Relaxed structures from a DFT study of an adlayer of atomic C on Ru(0001)

They can include metastable forms and reference structures, such as a clean host or a free molecule. Learned potentials proposed many of the starting structures, and made any amorphous part.

A slab (CRu64), relaxed in rev-vdW-DF2 with the first 32 atoms held:
65
Lattice="10.8425 0 0 -5.4212 9.3898 0 0 0 22.5" pbc="T T F"
Ru 0 1.565 6
Ru 2.711 1.565 6
Ru 5.421 1.565 6
Ru 8.132 1.565 6
Ru -1.355 3.912 6
Ru 1.355 3.912 6
Ru 4.066 3.912 6
Ru 6.777 3.912 6
Ru -2.711 6.26 6
Ru 0 6.26 6
Ru 2.711 6.26 6
Ru 5.421 6.26 6
Ru -4.066 8.607 6
Ru -1.355 8.607 6
Ru 1.355 8.607 6
Ru 4.066 8.607 6
Ru 1.355 0.783 8.138
Ru 4.066 0.783 8.138
Ru 6.777 0.783 8.138
Ru 9.487 0.783 8.138
Ru 0 3.13 8.138
Ru 2.711 3.13 8.138
Ru 5.421 3.13 8.138
Ru 8.132 3.13 8.138
Ru -1.355 5.477 8.138
Ru 1.355 5.477 8.138
Ru 4.066 5.477 8.138
Ru 6.777 5.477 8.138
Ru -2.711 7.825 8.138
Ru 0 7.825 8.138
Ru 2.711 7.825 8.138
Ru 5.421 7.825 8.138
Ru 4.072 8.604 10.247
Ru 0.001 1.561 10.276
Ru 2.724 1.564 10.271
Ru 5.418 1.567 10.273
Ru 8.141 1.56 10.277
Ru -1.351 3.91 10.27
Ru 1.361 3.909 10.265
Ru 4.073 3.901 10.271
Ru 6.783 3.907 10.266
Ru -2.706 6.257 10.269
Ru 0.004 6.257 10.27
Ru 2.714 6.261 10.276
Ru 5.422 6.259 10.28
Ru -4.065 8.607 10.28
Ru -1.347 8.604 10.266
Ru 1.364 8.602 10.277
Ru 1.406 0.813 12.33
Ru 4.066 0.772 12.331
Ru 6.73 0.809 12.329
Ru 0.006 3.131 12.335
Ru 2.71 3.13 12.329
Ru 5.431 3.136 12.331
Ru 8.13 3.129 12.337
Ru 4.065 5.419 12.33
Ru -1.355 5.477 12.332
Ru 1.357 5.471 12.335
Ru 6.773 5.472 12.334
Ru -2.707 7.83 12.334
Ru 0 7.827 12.337
Ru 9.49 0.88 12.403
Ru 2.628 7.774 12.403
Ru 5.507 7.776 12.399
C 4.067 8.607 13.372

A slab (CRu64), relaxed in rev-vdW-DF2 with the first 32 atoms held:
65
Lattice="10.8425 0 0 -5.4212 9.3898 0 0 0 22.5" pbc="T T F"
Ru 0 1.565 6
Ru 2.711 1.565 6
Ru 5.421 1.565 6
Ru 8.132 1.565 6
Ru -1.355 3.912 6
Ru 1.355 3.912 6
Ru 4.066 3.912 6
Ru 6.777 3.912 6
Ru -2.711 6.26 6
Ru 0 6.26 6
Ru 2.711 6.26 6
Ru 5.421 6.26 6
Ru -4.066 8.607 6
Ru -1.355 8.607 6
Ru 1.355 8.607 6
Ru 4.066 8.607 6
Ru 1.355 0.783 8.138
Ru 4.066 0.783 8.138
Ru 6.777 0.783 8.138
Ru 9.487 0.783 8.138
Ru 0 3.13 8.138
Ru 2.711 3.13 8.138
Ru 5.421 3.13 8.138
Ru 8.132 3.13 8.138
Ru -1.355 5.477 8.138
Ru 1.355 5.477 8.138
Ru 4.066 5.477 8.138
Ru 6.777 5.477 8.138
Ru -2.711 7.825 8.138
Ru 0 7.825 8.138
Ru 2.711 7.825 8.138
Ru 5.421 7.825 8.138
Ru -1.358 3.913 10.239
Ru 4.079 3.918 10.239
Ru -4.064 8.592 10.238
Ru 0.008 1.562 10.276
Ru 2.711 1.565 10.273
Ru 5.427 1.566 10.267
Ru 8.137 1.567 10.268
Ru 1.362 3.907 10.276
Ru 6.784 3.908 10.275
Ru -2.703 6.257 10.274
Ru 0.002 6.254 10.268
Ru 2.719 6.253 10.265
Ru 5.424 6.258 10.271
Ru -1.354 8.602 10.267
Ru 1.361 8.604 10.265
Ru 4.076 8.603 10.265
Ru 4.106 0.76 12.331
Ru 6.776 0.786 12.326
Ru 9.449 0.756 12.336
Ru 5.418 3.121 12.327
Ru 8.136 3.121 12.329
Ru -1.346 5.478 12.328
Ru 1.36 5.524 12.336
Ru 4.062 5.477 12.329
Ru 6.777 5.479 12.328
Ru -2.706 7.831 12.327
Ru -0.003 7.823 12.326
Ru 2.712 7.824 12.325
Ru 5.42 7.829 12.329
Ru 1.355 0.698 12.439
Ru -0.073 3.173 12.433
Ru 2.783 3.173 12.439
C 1.36 2.345 13.434

A slab (C4Ru64), relaxed in rev-vdW-DF2 with the first 32 atoms held:
68
Lattice="10.8425 0 0 -5.4212 9.3898 0 0 0 22.5" pbc="T T F"
Ru 0 1.565 6
Ru 2.711 1.565 6
Ru 5.421 1.565 6
Ru 8.132 1.565 6
Ru -1.355 3.912 6
Ru 1.355 3.912 6
Ru 4.066 3.912 6
Ru 6.777 3.912 6
Ru -2.711 6.26 6
Ru 0 6.26 6
Ru 2.711 6.26 6
Ru 5.421 6.26 6
Ru -4.066 8.607 6
Ru -1.355 8.607 6
Ru 1.355 8.607 6
Ru 4.066 8.607 6
Ru 1.355 0.783 8.138
Ru 4.066 0.783 8.138
Ru 6.777 0.783 8.138
Ru 9.487 0.783 8.138
Ru 0 3.13 8.138
Ru 2.711 3.13 8.138
Ru 5.421 3.13 8.138
Ru 8.132 3.13 8.138
Ru -1.355 5.477 8.138
Ru 1.355 5.477 8.138
Ru 4.066 5.477 8.138
Ru 6.777 5.477 8.138
Ru -2.711 7.825 8.138
Ru 0 7.825 8.138
Ru 2.711 7.825 8.138
Ru 5.421 7.825 8.138
Ru -1.349 3.909 10.249
Ru 4.072 3.909 10.25
Ru -4.06 8.603 10.249
Ru 1.361 8.603 10.249
Ru 0.002 1.562 10.291
Ru 2.708 1.567 10.287
Ru 5.424 1.562 10.291
Ru 8.129 1.567 10.287
Ru 1.359 3.911 10.291
Ru 6.781 3.911 10.291
Ru -2.708 6.256 10.291
Ru -0.003 6.262 10.287
Ru 2.713 6.256 10.291
Ru 5.418 6.262 10.287
Ru -1.351 8.606 10.291
Ru 4.07 8.606 10.291
Ru 4.063 0.784 12.322
Ru 9.484 0.784 12.322
Ru 1.352 5.479 12.322
Ru 6.774 5.479 12.322
Ru 1.354 0.849 12.4
Ru 6.776 0.849 12.4
Ru 0.063 3.093 12.403
Ru 2.652 3.098 12.399
Ru 5.485 3.093 12.404
Ru 8.074 3.098 12.399
Ru -1.356 5.543 12.4
Ru 4.065 5.543 12.4
Ru -2.647 7.788 12.403
Ru -0.058 7.793 12.399
Ru 2.774 7.788 12.403
Ru 5.363 7.793 12.399
C -1.352 3.91 13.428
C 4.069 3.91 13.428
C -4.062 8.605 13.428
C 1.359 8.605 13.428

A slab (C4Ru64), relaxed in rev-vdW-DF2 with the first 32 atoms held:
68
Lattice="10.8425 0 0 -5.4212 9.3898 0 0 0 22.5" pbc="T T F"
Ru 0 1.565 6
Ru 2.711 1.565 6
Ru 5.421 1.565 6
Ru 8.132 1.565 6
Ru -1.355 3.912 6
Ru 1.355 3.912 6
Ru 4.066 3.912 6
Ru 6.777 3.912 6
Ru -2.711 6.26 6
Ru 0 6.26 6
Ru 2.711 6.26 6
Ru 5.421 6.26 6
Ru -4.066 8.607 6
Ru -1.355 8.607 6
Ru 1.355 8.607 6
Ru 4.066 8.607 6
Ru 1.355 0.783 8.138
Ru 4.066 0.783 8.138
Ru 6.777 0.783 8.138
Ru 9.487 0.783 8.138
Ru 0 3.13 8.138
Ru 2.711 3.13 8.138
Ru 5.421 3.13 8.138
Ru 8.132 3.13 8.138
Ru -1.355 5.477 8.138
Ru 1.355 5.477 8.138
Ru 4.066 5.477 8.138
Ru 6.777 5.477 8.138
Ru -2.711 7.825 8.138
Ru 0 7.825 8.138
Ru 2.711 7.825 8.138
Ru 5.421 7.825 8.138
Ru 5.42 1.565 10.248
Ru 1.354 3.913 10.248
Ru -2.712 6.26 10.248
Ru 4.065 8.608 10.248
Ru 0.001 1.565 10.283
Ru 2.721 1.566 10.284
Ru 8.136 1.556 10.284
Ru -1.345 3.913 10.285
Ru 4.07 3.904 10.284
Ru 6.778 3.912 10.283
Ru 0.005 6.251 10.284
Ru 2.712 6.26 10.283
Ru 5.431 6.26 10.284
Ru -4.061 8.598 10.284
Ru -1.354 8.607 10.283
Ru 1.365 8.608 10.284
Ru 1.402 0.755 12.329
Ru 8.178 3.103 12.329
Ru 4.113 5.451 12.329
Ru 0.046 7.798 12.329
Ru 4.003 0.748 12.405
Ru 6.821 0.757 12.396
Ru 9.485 0.854 12.405
Ru -0.063 3.096 12.405
Ru 2.754 3.105 12.396
Ru 5.419 3.201 12.405
Ru 6.714 5.444 12.405
Ru -1.311 5.452 12.395
Ru 1.353 5.549 12.405
Ru 2.648 7.791 12.405
Ru 5.465 7.799 12.395
Ru -2.712 7.896 12.405
C 5.422 1.565 13.427
C 1.356 3.912 13.427
C -2.71 6.26 13.427
C 4.066 8.607 13.427

A slab (C4Ru64), relaxed in rev-vdW-DF2 with the first 32 atoms held:
68
Lattice="10.8425 0 0 -5.4212 9.3898 0 0 0 22.5" pbc="T T F"
Ru 0 1.565 6
Ru 2.711 1.565 6
Ru 5.421 1.565 6
Ru 8.132 1.565 6
Ru -1.355 3.912 6
Ru 1.355 3.912 6
Ru 4.066 3.912 6
Ru 6.777 3.912 6
Ru -2.711 6.26 6
Ru 0 6.26 6
Ru 2.711 6.26 6
Ru 5.421 6.26 6
Ru -4.066 8.607 6
Ru -1.355 8.607 6
Ru 1.355 8.607 6
Ru 4.066 8.607 6
Ru 1.355 0.783 8.138
Ru 4.066 0.783 8.138
Ru 6.777 0.783 8.138
Ru 9.487 0.783 8.138
Ru 0 3.13 8.138
Ru 2.711 3.13 8.138
Ru 5.421 3.13 8.138
Ru 8.132 3.13 8.138
Ru -1.355 5.477 8.138
Ru 1.355 5.477 8.138
Ru 4.066 5.477 8.138
Ru 6.777 5.477 8.138
Ru -2.711 7.825 8.138
Ru 0 7.825 8.138
Ru 2.711 7.825 8.138
Ru 5.421 7.825 8.138
Ru 4.061 8.602 10.247
Ru -0.001 1.562 10.289
Ru 2.727 1.558 10.302
Ru 5.415 1.568 10.264
Ru 8.136 1.564 10.27
Ru -1.348 3.911 10.284
Ru 1.362 3.911 10.251
Ru 4.066 3.908 10.276
Ru 6.779 3.905 10.271
Ru 0.002 6.248 10.281
Ru -2.709 6.264 10.274
Ru 2.711 6.268 10.279
Ru 5.424 6.258 10.27
Ru -4.063 8.609 10.287
Ru -1.352 8.608 10.262
Ru 1.359 8.612 10.289
Ru 1.361 0.784 12.326
Ru 8.175 3.151 12.335
Ru -1.399 5.453 12.322
Ru 4.105 5.462 12.324
Ru 6.782 5.472 12.335
Ru 6.838 0.785 12.392
Ru 9.48 0.858 12.401
Ru -0.074 3.091 12.395
Ru 2.75 3.109 12.399
Ru 5.422 3.244 12.403
Ru 1.359 5.537 12.387
Ru -2.791 7.765 12.397
Ru 0.057 7.758 12.394
Ru 2.663 7.798 12.422
Ru 5.486 7.769 12.397
Ru 4.037 0.799 12.492
C 1.342 3.907 13.421
C 4.098 8.612 13.426
C 5.519 1.664 13.453
C -1.385 8.471 13.451

A slab (C4Ru64), relaxed in rev-vdW-DF2 with the first 32 atoms held:
68
Lattice="10.8425 0 0 -5.4212 9.3898 0 0 0 22.5" pbc="T T F"
Ru 0 1.565 6
Ru 2.711 1.565 6
Ru 5.421 1.565 6
Ru 8.132 1.565 6
Ru -1.355 3.912 6
Ru 1.355 3.912 6
Ru 4.066 3.912 6
Ru 6.777 3.912 6
Ru -2.711 6.26 6
Ru 0 6.26 6
Ru 2.711 6.26 6
Ru 5.421 6.26 6
Ru -4.066 8.607 6
Ru -1.355 8.607 6
Ru 1.355 8.607 6
Ru 4.066 8.607 6
Ru 1.355 0.783 8.138
Ru 4.066 0.783 8.138
Ru 6.777 0.783 8.138
Ru 9.487 0.783 8.138
Ru 0 3.13 8.138
Ru 2.711 3.13 8.138
Ru 5.421 3.13 8.138
Ru 8.132 3.13 8.138
Ru -1.355 5.477 8.138
Ru 1.355 5.477 8.138
Ru 4.066 5.477 8.138
Ru 6.777 5.477 8.138
Ru -2.711 7.825 8.138
Ru 0 7.825 8.138
Ru 2.711 7.825 8.138
Ru 5.421 7.825 8.138
Ru 0.002 1.562 10.277
Ru 2.714 1.555 10.274
Ru 5.429 1.561 10.262
Ru 8.134 1.565 10.286
Ru -1.346 3.913 10.257
Ru 1.349 3.919 10.27
Ru 4.073 3.911 10.276
Ru 6.781 3.907 10.279
Ru 0.001 6.248 10.276
Ru -2.713 6.259 10.287
Ru 2.721 6.262 10.269
Ru 5.419 6.265 10.265
Ru -4.068 8.606 10.26
Ru -1.348 8.612 10.276
Ru 1.354 8.609 10.277
Ru 4.083 8.593 10.287
Ru 9.455 0.741 12.333
Ru 2.673 3.146 12.323
Ru 1.394 5.503 12.331
Ru 0.01 7.769 12.329
Ru 2.681 7.845 12.336
Ru 6.867 0.726 12.399
Ru 4.036 0.76 12.388
Ru 1.369 0.869 12.401
Ru 0.074 3.097 12.393
Ru 8.101 3.103 12.397
Ru 5.423 3.161 12.393
Ru 3.967 5.412 12.398
Ru 6.809 5.427 12.39
Ru -1.347 5.548 12.414
Ru -2.611 7.806 12.402
Ru 5.38 7.841 12.495
C 5.448 1.542 13.419
C -1.331 3.905 13.421
C 5.38 6.122 13.446
C -3.961 8.685 13.448

A slab (C6Ru64), relaxed in rev-vdW-DF2 with the first 32 atoms held:
70
Lattice="10.8425 0 0 -5.4212 9.3898 0 0 0 22.5" pbc="T T F"
Ru 0 1.565 6
Ru 2.711 1.565 6
Ru 5.421 1.565 6
Ru 8.132 1.565 6
Ru -1.355 3.912 6
Ru 1.355 3.912 6
Ru 4.066 3.912 6
Ru 6.777 3.912 6
Ru -2.711 6.26 6
Ru 0 6.26 6
Ru 2.711 6.26 6
Ru 5.421 6.26 6
Ru -4.066 8.607 6
Ru -1.355 8.607 6
Ru 1.355 8.607 6
Ru 4.066 8.607 6
Ru 1.355 0.783 8.138
Ru 4.066 0.783 8.138
Ru 6.777 0.783 8.138
Ru 9.487 0.783 8.138
Ru 0 3.13 8.138
Ru 2.711 3.13 8.138
Ru 5.421 3.13 8.138
Ru 8.132 3.13 8.138
Ru -1.355 5.477 8.138
Ru 1.355 5.477 8.138
Ru 4.066 5.477 8.138
Ru 6.777 5.477 8.138
Ru -2.711 7.825 8.138
Ru 0 7.825 8.138
Ru 2.711 7.825 8.138
Ru 5.421 7.825 8.138
Ru 0.002 1.576 10.277
Ru 2.711 1.561 10.257
Ru 5.425 1.56 10.27
Ru 8.134 1.56 10.254
Ru -1.336 3.907 10.264
Ru 1.349 3.906 10.262
Ru 4.059 3.906 10.277
Ru 6.789 3.912 10.277
Ru -2.718 6.264 10.265
Ru 0.003 6.251 10.267
Ru 2.721 6.264 10.266
Ru 5.425 6.276 10.302
Ru -4.077 8.597 10.282
Ru -1.344 8.606 10.267
Ru 1.347 8.61 10.264
Ru 4.085 8.601 10.279
Ru 0.008 7.778 12.338
Ru 1.383 0.834 12.384
Ru 4.033 0.759 12.386
Ru 6.814 0.758 12.383
Ru 9.463 0.834 12.383
Ru 2.754 3.097 12.388
Ru 8.101 3.098 12.385
Ru 5.422 3.161 12.388
Ru 4.021 5.431 12.383
Ru 6.826 5.426 12.383
Ru -1.366 5.563 12.398
Ru 1.371 5.567 12.398
Ru -2.602 7.806 12.387
Ru 2.615 7.811 12.381
Ru 0.006 3.108 12.509
Ru 5.424 7.825 12.594
C 5.428 1.553 13.438
C -1.471 3.973 13.47
C 1.494 3.979 13.471
C 5.43 6.031 13.495
C -3.856 8.709 13.493
C 3.876 8.707 13.493

A slab (C6Ru64), relaxed in rev-vdW-DF2 with the first 32 atoms held:
70
Lattice="10.8425 0 0 -5.4212 9.3898 0 0 0 22.5" pbc="T T F"
Ru 0 1.565 6
Ru 2.711 1.565 6
Ru 5.421 1.565 6
Ru 8.132 1.565 6
Ru -1.355 3.912 6
Ru 1.355 3.912 6
Ru 4.066 3.912 6
Ru 6.777 3.912 6
Ru -2.711 6.26 6
Ru 0 6.26 6
Ru 2.711 6.26 6
Ru 5.421 6.26 6
Ru -4.066 8.607 6
Ru -1.355 8.607 6
Ru 1.355 8.607 6
Ru 4.066 8.607 6
Ru 1.355 0.783 8.138
Ru 4.066 0.783 8.138
Ru 6.777 0.783 8.138
Ru 9.487 0.783 8.138
Ru 0 3.13 8.138
Ru 2.711 3.13 8.138
Ru 5.421 3.13 8.138
Ru 8.132 3.13 8.138
Ru -1.355 5.477 8.138
Ru 1.355 5.477 8.138
Ru 4.066 5.477 8.138
Ru 6.777 5.477 8.138
Ru -2.711 7.825 8.138
Ru 0 7.825 8.138
Ru 2.711 7.825 8.138
Ru 5.421 7.825 8.138
Ru -0.001 1.547 10.274
Ru 2.714 1.576 10.26
Ru 5.423 1.571 10.274
Ru 8.121 1.573 10.278
Ru -1.339 3.916 10.278
Ru 1.362 3.913 10.264
Ru 4.08 3.915 10.281
Ru 6.781 3.905 10.267
Ru 2.705 6.247 10.286
Ru -2.72 6.254 10.26
Ru 0.012 6.253 10.274
Ru 5.417 6.266 10.284
Ru -4.065 8.599 10.271
Ru -1.353 8.601 10.282
Ru 1.37 8.605 10.261
Ru 4.076 8.604 10.266
Ru 4.07 5.473 12.33
Ru 6.819 0.735 12.386
Ru 1.374 0.835 12.383
Ru 4.027 0.766 12.383
Ru 9.461 0.851 12.399
Ru -0.043 3.069 12.399
Ru 2.764 3.1 12.392
Ru 8.218 3.113 12.403
Ru -1.409 5.465 12.387
Ru 6.779 5.527 12.389
Ru -2.667 7.793 12.388
Ru 2.67 7.797 12.391
Ru 0.011 7.866 12.386
Ru 5.396 3.152 12.486
Ru 1.395 5.486 12.488
Ru 5.42 7.786 12.49
C 5.417 1.44 13.469
C 1.388 3.777 13.477
C 6.885 3.992 13.473
C -0.087 6.323 13.469
C 3.953 8.645 13.477
C -3.947 8.655 13.467

A slab (C6Ru64), relaxed in rev-vdW-DF2 with the first 32 atoms held:
70
Lattice="10.8425 0 0 -5.4212 9.3898 0 0 0 22.5" pbc="T T F"
Ru 0 1.565 6
Ru 2.711 1.565 6
Ru 5.421 1.565 6
Ru 8.132 1.565 6
Ru -1.355 3.912 6
Ru 1.355 3.912 6
Ru 4.066 3.912 6
Ru 6.777 3.912 6
Ru -2.711 6.26 6
Ru 0 6.26 6
Ru 2.711 6.26 6
Ru 5.421 6.26 6
Ru -4.066 8.607 6
Ru -1.355 8.607 6
Ru 1.355 8.607 6
Ru 4.066 8.607 6
Ru 1.355 0.783 8.138
Ru 4.066 0.783 8.138
Ru 6.777 0.783 8.138
Ru 9.487 0.783 8.138
Ru 0 3.13 8.138
Ru 2.711 3.13 8.138
Ru 5.421 3.13 8.138
Ru 8.132 3.13 8.138
Ru -1.355 5.477 8.138
Ru 1.355 5.477 8.138
Ru 4.066 5.477 8.138
Ru 6.777 5.477 8.138
Ru -2.711 7.825 8.138
Ru 0 7.825 8.138
Ru 2.711 7.825 8.138
Ru 5.421 7.825 8.138
Ru 8.119 1.561 10.245
Ru 0.014 6.253 10.248
Ru -0.001 1.549 10.268
Ru 2.723 1.573 10.266
Ru 5.432 1.563 10.261
Ru -1.346 3.918 10.285
Ru 1.357 3.916 10.261
Ru 4.072 3.919 10.263
Ru 6.788 3.905 10.273
Ru 2.707 6.248 10.282
Ru -2.717 6.254 10.264
Ru 5.414 6.278 10.253
Ru -4.069 8.59 10.276
Ru -1.35 8.601 10.268
Ru 1.365 8.609 10.262
Ru 4.076 8.601 10.264
Ru 4.108 5.456 12.326
Ru 1.379 0.834 12.376
Ru 4.041 0.765 12.387
Ru 6.819 0.771 12.381
Ru 9.463 0.86 12.389
Ru -0.028 3.053 12.397
Ru 2.774 3.104 12.383
Ru 8.196 3.084 12.437
Ru 5.399 3.202 12.392
Ru 6.705 5.462 12.439
Ru -2.658 7.829 12.381
Ru 2.671 7.802 12.387
Ru 0.011 7.866 12.383
Ru -1.405 5.48 12.509
Ru 1.395 5.483 12.479
Ru 5.433 7.778 12.479
C 5.427 1.584 13.425
C 1.394 3.762 13.467
C 8.009 4.627 13.549
C -0.014 6.359 13.506
C 3.966 8.644 13.455
C -3.938 8.658 13.468

A slab (C6Ru64), relaxed in rev-vdW-DF2 with the first 32 atoms held:
70
Lattice="10.8425 0 0 -5.4212 9.3898 0 0 0 22.5" pbc="T T F"
Ru 0 1.565 6
Ru 2.711 1.565 6
Ru 5.421 1.565 6
Ru 8.132 1.565 6
Ru -1.355 3.912 6
Ru 1.355 3.912 6
Ru 4.066 3.912 6
Ru 6.777 3.912 6
Ru -2.711 6.26 6
Ru 0 6.26 6
Ru 2.711 6.26 6
Ru 5.421 6.26 6
Ru -4.066 8.607 6
Ru -1.355 8.607 6
Ru 1.355 8.607 6
Ru 4.066 8.607 6
Ru 1.355 0.783 8.138
Ru 4.066 0.783 8.138
Ru 6.777 0.783 8.138
Ru 9.487 0.783 8.138
Ru 0 3.13 8.138
Ru 2.711 3.13 8.138
Ru 5.421 3.13 8.138
Ru 8.132 3.13 8.138
Ru -1.355 5.477 8.138
Ru 1.355 5.477 8.138
Ru 4.066 5.477 8.138
Ru 6.777 5.477 8.138
Ru -2.711 7.825 8.138
Ru 0 7.825 8.138
Ru 2.711 7.825 8.138
Ru 5.421 7.825 8.138
Ru 8.126 1.55 10.232
Ru 0.012 6.252 10.24
Ru 0.002 1.569 10.263
Ru 2.712 1.566 10.268
Ru 5.433 1.564 10.277
Ru -1.341 3.916 10.271
Ru 1.351 3.915 10.255
Ru 4.065 3.91 10.263
Ru 6.782 3.911 10.28
Ru -2.715 6.259 10.277
Ru 2.718 6.258 10.265
Ru 5.424 6.281 10.271
Ru -4.077 8.591 10.283
Ru -1.347 8.605 10.265
Ru 1.354 8.612 10.262
Ru 4.083 8.6 10.269
Ru 0.007 7.779 12.327
Ru 1.377 0.842 12.378
Ru 4.031 0.759 12.383
Ru 6.818 0.764 12.379
Ru 9.461 0.868 12.379
Ru -0.031 3.092 12.409
Ru 2.753 3.113 12.387
Ru 5.388 3.146 12.384
Ru 8.179 3.079 12.42
Ru 4.031 5.434 12.381
Ru 1.342 5.547 12.389
Ru -1.327 5.556 12.436
Ru -2.598 7.827 12.387
Ru 2.615 7.806 12.38
Ru 6.816 5.412 12.499
Ru 5.427 7.83 12.589
C 5.423 1.556 13.438
C 1.367 3.914 13.429
C -2.548 4.614 13.546
C 5.377 6.07 13.535
C -3.841 8.727 13.491
C 3.873 8.712 13.473

A slab (C8Ru64), relaxed in rev-vdW-DF2 with the first 32 atoms held:
72
Lattice="10.8425 0 0 -5.4212 9.3898 0 0 0 22.5" pbc="T T F"
Ru 0 1.565 6
Ru 2.711 1.565 6
Ru 5.421 1.565 6
Ru 8.132 1.565 6
Ru -1.355 3.912 6
Ru 1.355 3.912 6
Ru 4.066 3.912 6
Ru 6.777 3.912 6
Ru -2.711 6.26 6
Ru 0 6.26 6
Ru 2.711 6.26 6
Ru 5.421 6.26 6
Ru -4.066 8.607 6
Ru -1.355 8.607 6
Ru 1.355 8.607 6
Ru 4.066 8.607 6
Ru 1.355 0.783 8.138
Ru 4.066 0.783 8.138
Ru 6.777 0.783 8.138
Ru 9.487 0.783 8.138
Ru 0 3.13 8.138
Ru 2.711 3.13 8.138
Ru 5.421 3.13 8.138
Ru 8.132 3.13 8.138
Ru -1.355 5.477 8.138
Ru 1.355 5.477 8.138
Ru 4.066 5.477 8.138
Ru 6.777 5.477 8.138
Ru -2.711 7.825 8.138
Ru 0 7.825 8.138
Ru 2.711 7.825 8.138
Ru 5.421 7.825 8.138
Ru 8.129 1.557 10.247
Ru 4.065 3.915 10.237
Ru 0.017 6.258 10.238
Ru -1.348 8.594 10.245
Ru -0.008 1.557 10.255
Ru 2.714 1.567 10.264
Ru 5.431 1.567 10.263
Ru -1.337 3.924 10.273
Ru 1.348 3.92 10.269
Ru 6.784 3.901 10.284
Ru -2.717 6.254 10.267
Ru 2.703 6.25 10.268
Ru 5.424 6.277 10.253
Ru -4.077 8.592 10.272
Ru 1.353 8.623 10.262
Ru 4.081 8.602 10.284
Ru 1.367 0.827 12.371
Ru 4.024 0.75 12.374
Ru 0 3.07 12.384
Ru 2.755 3.109 12.376
Ru 5.362 3.158 12.376
Ru 4.028 5.431 12.368
Ru -2.64 7.838 12.369
Ru 2.653 7.801 12.369
Ru 0.003 7.878 12.39
Ru 6.745 0.762 12.482
Ru 9.509 0.798 12.461
Ru 8.171 3.154 12.504
Ru 6.772 5.424 12.501
Ru -1.355 5.519 12.523
Ru 1.391 5.471 12.495
Ru 5.456 7.812 12.573
C 5.27 1.621 13.487
C 1.383 3.756 13.491
C 0.053 6.407 13.537
C 3.918 8.533 13.522
C -3.836 8.723 13.511
C 8.143 1.579 13.552
C -2.68 4.732 13.623
C 5.319 6.061 13.558

A slab (C8Ru64), relaxed in rev-vdW-DF2 with the first 32 atoms held:
72
Lattice="10.8425 0 0 -5.4212 9.3898 0 0 0 22.5" pbc="T T F"
Ru 0 1.565 6
Ru 2.711 1.565 6
Ru 5.421 1.565 6
Ru 8.132 1.565 6
Ru -1.355 3.912 6
Ru 1.355 3.912 6
Ru 4.066 3.912 6
Ru 6.777 3.912 6
Ru -2.711 6.26 6
Ru 0 6.26 6
Ru 2.711 6.26 6
Ru 5.421 6.26 6
Ru -4.066 8.607 6
Ru -1.355 8.607 6
Ru 1.355 8.607 6
Ru 4.066 8.607 6
Ru 1.355 0.783 8.138
Ru 4.066 0.783 8.138
Ru 6.777 0.783 8.138
Ru 9.487 0.783 8.138
Ru 0 3.13 8.138
Ru 2.711 3.13 8.138
Ru 5.421 3.13 8.138
Ru 8.132 3.13 8.138
Ru -1.355 5.477 8.138
Ru 1.355 5.477 8.138
Ru 4.066 5.477 8.138
Ru 6.777 5.477 8.138
Ru -2.711 7.825 8.138
Ru 0 7.825 8.138
Ru 2.711 7.825 8.138
Ru 5.421 7.825 8.138
Ru 8.129 1.56 10.233
Ru 4.068 3.91 10.244
Ru 0.01 6.254 10.232
Ru -1.356 8.609 10.25
Ru 1.358 8.613 10.237
Ru -0.006 1.57 10.27
Ru 2.71 1.568 10.271
Ru 5.426 1.562 10.267
Ru -1.34 3.913 10.278
Ru 1.35 3.92 10.262
Ru 6.786 3.906 10.278
Ru -2.714 6.264 10.279
Ru 2.71 6.263 10.269
Ru 5.418 6.272 10.262
Ru -4.072 8.59 10.275
Ru 4.077 8.605 10.281
Ru 4.046 0.762 12.394
Ru 6.804 0.766 12.374
Ru 2.776 3.115 12.374
Ru 5.39 3.146 12.381
Ru 8.138 3.104 12.412
Ru 4.035 5.427 12.37
Ru -2.642 7.843 12.383
Ru 2.644 7.824 12.376
Ru 0.004 7.888 12.372
Ru 1.397 0.788 12.46
Ru 9.43 0.808 12.458
Ru 0.011 3.166 12.484
Ru 6.795 5.415 12.501
Ru -1.373 5.504 12.514
Ru 1.382 5.526 12.475
Ru 5.425 7.792 12.585
C -0.017 1.612 13.525
C 5.433 1.564 13.453
C 1.55 3.921 13.516
C -0.004 6.42 13.531
C 3.878 8.588 13.536
C 8.193 4.555 13.601
C 5.35 6.027 13.561
C -3.872 8.593 13.554

A slab (C8Ru64), relaxed in rev-vdW-DF2 with the first 32 atoms held:
72
Lattice="10.8425 0 0 -5.4212 9.3898 0 0 0 22.5" pbc="T T F"
Ru 0 1.565 6
Ru 2.711 1.565 6
Ru 5.421 1.565 6
Ru 8.132 1.565 6
Ru -1.355 3.912 6
Ru 1.355 3.912 6
Ru 4.066 3.912 6
Ru 6.777 3.912 6
Ru -2.711 6.26 6
Ru 0 6.26 6
Ru 2.711 6.26 6
Ru 5.421 6.26 6
Ru -4.066 8.607 6
Ru -1.355 8.607 6
Ru 1.355 8.607 6
Ru 4.066 8.607 6
Ru 1.355 0.783 8.138
Ru 4.066 0.783 8.138
Ru 6.777 0.783 8.138
Ru 9.487 0.783 8.138
Ru 0 3.13 8.138
Ru 2.711 3.13 8.138
Ru 5.421 3.13 8.138
Ru 8.132 3.13 8.138
Ru -1.355 5.477 8.138
Ru 1.355 5.477 8.138
Ru 4.066 5.477 8.138
Ru 6.777 5.477 8.138
Ru -2.711 7.825 8.138
Ru 0 7.825 8.138
Ru 2.711 7.825 8.138
Ru 5.421 7.825 8.138
Ru -0.008 1.567 10.233
Ru -1.35 3.914 10.242
Ru 1.356 3.907 10.233
Ru 4.061 3.921 10.234
Ru 6.782 3.907 10.241
Ru -1.346 8.62 10.239
Ru 1.357 8.607 10.246
Ru 4.067 8.607 10.224
Ru 2.72 1.564 10.264
Ru 5.408 1.563 10.285
Ru 8.128 1.567 10.266
Ru -2.716 6.254 10.255
Ru 0 6.265 10.272
Ru 2.706 6.27 10.254
Ru 5.425 6.267 10.265
Ru -4.058 8.614 10.28
Ru 1.292 0.825 12.369
Ru 6.78 0.823 12.409
Ru 9.512 0.829 12.365
Ru 0.035 3.118 12.361
Ru 2.687 3.19 12.438
Ru -1.36 5.498 12.368
Ru 1.345 5.47 12.412
Ru 4.066 5.535 12.366
Ru 6.779 5.512 12.396
Ru 4.07 0.791 12.488
Ru 8.131 3.132 12.501
Ru 5.458 3.172 12.49
Ru -2.716 7.791 12.502
Ru 0.047 7.822 12.491
Ru 5.442 7.846 12.516
Ru 2.698 7.861 12.496
C 2.562 1.585 13.495
C -1.262 3.974 13.476
C 4.085 4.086 13.509
C 4.078 8.744 13.533
C 6.753 2.266 13.606
C 1.423 6.902 13.596
C 6.758 6.933 13.615
C -1.318 8.574 13.552
